Relaxed point defects in BiIn4Te3 (I4/mmm)

Each is one defect in a periodic cell, named by the atoms that it adds and removes. Nearby atoms may have rearranged, and its site needn't be the most stable one. Unless it was free, the lattice is the bulk crystal's, which may come from another functional.

One interstitial Be atom (BeBi8In32Te24), relaxed in r2SCAN+rVV10 with the lattice free:
65
Lattice="-12.4696 -0.0559 -0.0608 6.2022 6.2022 -12.3323 0.0091 -24.8181 24.6646" pbc="T T T"
In -3.215 3.102 -9.261
Te -0.095 3.079 -9.252
Te -6.246 -0.015 -6.201
In 3.116 -0.012 -6.163
In -0.008 -0.02 -3.241
Te -6.244 -3.117 -3.065
In -3.121 -3.133 -3.099
In 3.111 -3.104 -3.06
Te -9.373 -0.048 -3.138
In -6.242 0.015 -3.113
Te -3.121 -0.023 -3.132
Bi -0.03 -0.042 -0.2
In -3.122 -6.263 0.01
Bi -6.237 -6.249 -0.023
In 3.109 -6.204 -0.009
In -0.006 -3.198 -0.044
Te -9.369 -3.142 -0.028
In -6.25 -3.134 0.01
Te -3.134 -3.146 -0.003
In -3.186 -0.018 -0.044
Te -6.198 -9.348 3.035
Te -9.335 -6.21 3.035
In -6.218 -6.23 3.036
In 3.221 -9.205 3.072
Te -3.111 -6.309 3.08
In 0.029 -6.333 3.1
Te -0.04 -3.261 3.082
In -3.203 -3.215 3.089
Te -6.204 -12.461 6.131
In -3.094 -12.445 6.118
Bi -9.352 -9.364 6.129
In -6.239 -9.348 6.121
In -9.336 -6.251 6.121
Te -6.217 -6.229 6.094
Te 0.026 -12.4 6.152
Bi -3.121 -9.34 6.168
In 3.212 -12.444 6.273
In -0.018 -9.214 6.273
In -3.117 -15.543 9.231
Te -0.004 -15.485 9.226
In -6.175 -12.456 9.22
Te -3.059 -12.43 9.226
Te -6.213 -9.336 9.2
In 3.119 -15.517 9.273
Te -9.307 -12.459 9.267
In 0.066 -12.36 9.291
In -3.206 -18.637 12.305
Bi -0.1 -18.636 12.32
Te -9.331 -15.584 12.305
In -6.211 -15.632 12.305
Te -3.101 -15.527 12.315
In 0.02 -15.519 12.323
Bi -6.21 -12.526 12.32
In -6.685 -19.111 14.962
Te 2.963 -18.669 15.414
In -0.109 -18.6 15.432
In -9.29 -15.632 15.404
Te -3.22 -18.559 15.456
Te -6.133 -15.646 15.456
Be -5.312 -17.738 16.385
Bi -9.342 -21.768 18.459
In -6.222 -21.722 18.45
Bi -3.116 -21.749 18.5
In 0.009 -21.714 18.502
Te -12.441 -21.79 21.526
